Relaxed structures from a DFT study of the aqueous cleavage of the Si-Ge bond of SiH(GeH3)(SiH3)-GeH3 (a cluster model of SiGe) by OH⁻; 3 further explicit waters

They can include metastable forms and fragments. Learned potentials proposed many of the starting structures.

The reactants' complex (2 Ge, 17 H, 4 O and 2 Si atoms, charge -1, singlet), relaxed in B3LYP-D4 in a continuum of water:
25
pbc="F F F"
Si -1.867 -2.996 -1.079
Si -0.571 -1.142 -0.465
Ge 1.271 -1.892 0.863
Ge 0.204 -0.052 -2.446
O 2.497 2.137 0.343
O 0.25 2.484 1.634
O -0.441 0.524 3.208
O -1.23 2.948 -0.469
H -1.041 -3.946 -1.87
H -3.031 -2.588 -1.911
H -2.38 -3.714 0.119
H -1.416 -0.205 0.324
H 2.183 -0.731 1.3
H 0.772 -2.628 2.125
H 2.117 -2.887 0.038
H -0.98 0.337 -3.358
H 0.995 1.234 -2.127
H 1.129 -0.999 -3.238
H 2.236 1.653 -0.455
H 1.627 2.274 0.852
H 0.305 3.3 2.151
H -0.184 1.293 2.59
H -1.144 0.054 2.737
H -0.645 2.766 -1.219
H -0.655 2.774 0.352

The products' complex (2 Ge, 17 H, 4 O and 2 Si atoms, charge -1, singlet), relaxed in B3LYP-D4 in a continuum of water:
25
pbc="F F F"
Si 2.154 -0.464 -2.059
Si 1.559 1.253 -0.551
Ge -0.353 2.379 -1.493
Ge -2.398 -1.349 -0.433
O -0.92 -1.465 3.054
O -0.983 1.199 2.129
O 1.405 -1.809 1.513
O 1.31 0.739 0.955
H 1.068 -1.466 -2.247
H 3.365 -1.214 -1.613
H 2.465 0.103 -3.404
H 2.667 2.263 -0.658
H -0.853 3.544 -0.6
H -0.032 3 -2.877
H -1.571 1.45 -1.707
H -2.833 -1.323 -1.91
H -3.113 -0.216 0.324
H -2.792 -2.703 0.186
H -0.88 -1.16 -0.344
H -1.65 1.204 1.426
H -0.104 1.053 1.649
H -1.047 -0.523 2.798
H -0.1 -1.708 2.568
H 1.415 -0.822 1.285
H 2.222 -1.964 2.008

An intermediate (2 Ge, 17 H, 4 O and 2 Si atoms, charge -1, singlet), relaxed in B3LYP-D4 in a continuum of water:
25
pbc="F F F"
Si -1.744 -2.394 -0.724
Si -1.123 -0.126 -0.781
Ge 0.287 0.302 -2.663
Ge -1.197 -1.564 3.087
O 2.497 0.359 0.335
O -0.267 0.31 0.593
O 0.12 3.096 0.951
O 2.542 2.972 -0.532
H -2.246 -2.775 -2.075
H -0.567 -3.246 -0.412
H -2.819 -2.682 0.26
H -2.35 0.713 -0.9
H 1.56 -0.568 -2.603
H -0.461 -0.035 -3.971
H 0.721 1.782 -2.73
H -0.687 -1.422 4.594
H -2.746 -1.666 3.456
H -0.962 -3.14 2.99
H 2.699 -0.268 -0.376
H -0.523 -0.216 1.433
H 2.601 2.017 -0.283
H 0.953 3.171 0.438
H -0.08 2.138 0.908
H 1.523 0.28 0.466
H 2.269 2.961 -1.462

An intermediate (2 Ge, 17 H, 4 O and 2 Si atoms, charge -1, singlet), relaxed in B3LYP-D4 in a continuum of water:
25
pbc="F F F"
Si 2.121 -0.201 1.729
Si 0.688 0.8 0.184
Ge 0.095 -0.548 -1.69
Ge 3.193 1.077 -1.228
O -0.891 0.727 1.004
O -4.126 -1.369 0.251
O -3.156 1.186 -0.482
O -1.693 -1.832 1.618
H 3.247 0.691 2.124
H 2.705 -1.44 1.146
H 1.445 -0.609 3.001
H 0.772 2.275 0.016
H 1.105 -1.707 -1.848
H -1.316 -1.189 -1.597
H 0.125 0.259 -3.009
H 4.124 2.229 -0.651
H 3.087 1.612 -2.721
H 4.319 -0.018 -1.47
H -0.955 1.267 1.809
H -3.32 -1.646 0.74
H -3.886 -0.472 -0.071
H -2.872 1.172 -1.409
H -2.322 1.061 0.035
H -1.375 -0.916 1.42
H -1.113 -2.409 1.099
